Relaxed structures: Cu4GaP10

One point defect at a time was put into Cu4GaP10: P vacancy (site 2 of 4); Cu vacancy (4-fold site). The perfect cell has 30 atoms. Its lattice was held, and the atoms relaxed.

A neutral P vacancy (site 2 of 4) in Cu4GaP10 (R3m), 30-atom cell, relaxed in r2SCAN:
29
Lattice="-7.0581 0 0 3.529 6.1125 0 3.529 2.0375 -11.7076" pbc="T T T"
P -1.685 5.048 -11.683
Cu 0.048 8.122 -11.684
P -1.702 3.02 -10.875
P 1.797 3.038 -10.923
P 0.063 6.076 -10.875
Ga 3.627 6.056 -10.355
P 1.884 2.987 -8.762
P -1.708 3.007 -8.68
P 0.071 6.088 -8.68
Cu 2.294 6.825 -8.425
Cu 3.59 4.508 -8.206
Cu 4.95 6.862 -8.206
P 0.114 4.009 -8.043
P 3.494 4.203 -5.901
P 5.165 7.098 -5.901
Cu 0.058 4.041 -5.823
P -0.28 1.715 -5.168
P 1.904 5.498 -5.168
P -1.743 5.082 -5.068
Ga -3.962 2.287 -4.193
P -0.106 2 -3.013
P 1.744 5.204 -3.013
P -1.766 5.095 -2.906
Cu -2.059 2.902 -2.293
Cu -0.014 6.444 -2.293
Cu 1.806 3.032 -2.249
P 3.528 6.113 -2.173
P -1.743 3.018 -0.018
P 0.044 6.113 -0.018

A neutral P vacancy (site 2 of 4) in Cu4GaP10 (R3m), 30-atom cell, relaxed in PBEsol:
29
Lattice="-6.999 0 0 3.4995 6.0613 0 3.4995 2.0204 -11.6407" pbc="T T T"
P -1.67 5.005 -11.618
Cu 0.053 8.051 -11.614
P 1.785 3.01 -10.868
P -1.684 2.984 -10.8
P 0.073 6.027 -10.8
Ga 3.599 6.004 -10.291
P 1.899 2.945 -8.708
P -1.696 2.971 -8.602
P 0.078 6.045 -8.602
Cu 2.279 6.766 -8.348
Cu 3.569 4.475 -8.164
Cu 4.908 6.795 -8.164
P 0.135 3.963 -7.972
P 3.456 4.173 -5.888
P 5.113 7.043 -5.888
Cu 0.084 3.993 -5.766
P -0.314 1.691 -5.138
P 1.878 5.488 -5.138
P -1.715 5.031 -5.038
Ga -3.931 2.27 -4.219
P -0.117 2.015 -2.978
P 1.695 5.155 -2.978
P -1.739 5.045 -2.871
Cu -3.528 0.44 -2.313
Cu -2.145 2.836 -2.313
Cu 1.867 2.963 -2.235
P 3.489 6.067 -2.151
P -1.716 2.999 -0.048
P 0.045 6.048 -0.048

A neutral Cu vacancy (4-fold site) in Cu4GaP10 (R3m), 30-atom cell, relaxed in r2SCAN:
{"group": "R3m", "cell": {"a": 7.058, "c": 35.123}, "sites": [["Cu", "3a", 0, 0, 0.5005], ["Cu", "9b", 0.2024, 0.4048, 0.3991], ["Cu", "9b", 0.2033, 0.4066, 0.9], ["Ga", "3a", 0, 0, 0.2943], ["Ga", "3a", 0, 0, 0.7926], ["P", "3a", 0, 0, 0.06], ["P", "3a", 0, 0, 0.5636], ["P", "9b", 0.0038, 0.5019, 0.8108], ["P", "9b", 0.1674, 0.3348, 0.0819], ["P", "9b", 0.1677, 0.3353, 0.834], ["P", "9b", 0.1694, 0.3387, 0.3333], ["P", "9b", 0.17, 0.34, 0.5836], ["P", "9b", 0.1727, 0.3453, 0.6457]]}

A neutral Cu vacancy (4-fold site) in Cu4GaP10 (R3m), 30-atom cell, relaxed in PBEsol:
{"group": "R3m", "cell": {"a": 6.999, "c": 34.922}, "sites": [["Cu", "3a", 0, 0, 0.4993], ["Cu", "9b", 0.0735, 0.5367, 0.9343], ["Cu", "9b", 0.0756, 0.5378, 0.4333], ["Ga", "3a", 0, 0, 0.2079], ["Ga", "3a", 0, 0, 0.7061], ["P", "3a", 0, 0, 0.436], ["P", "3a", 0, 0, 0.942], ["P", "9b", 0.0031, 0.5015, 0.9996], ["P", "9b", 0.0037, 0.5019, 0.2521], ["P", "9b", 0.0111, 0.5056, 0.7498], ["P", "9b", 0.0198, 0.5099, 0.687], ["P", "9b", 0.167, 0.334, 0.832], ["P", "9b", 0.1684, 0.3368, 0.5228]]}
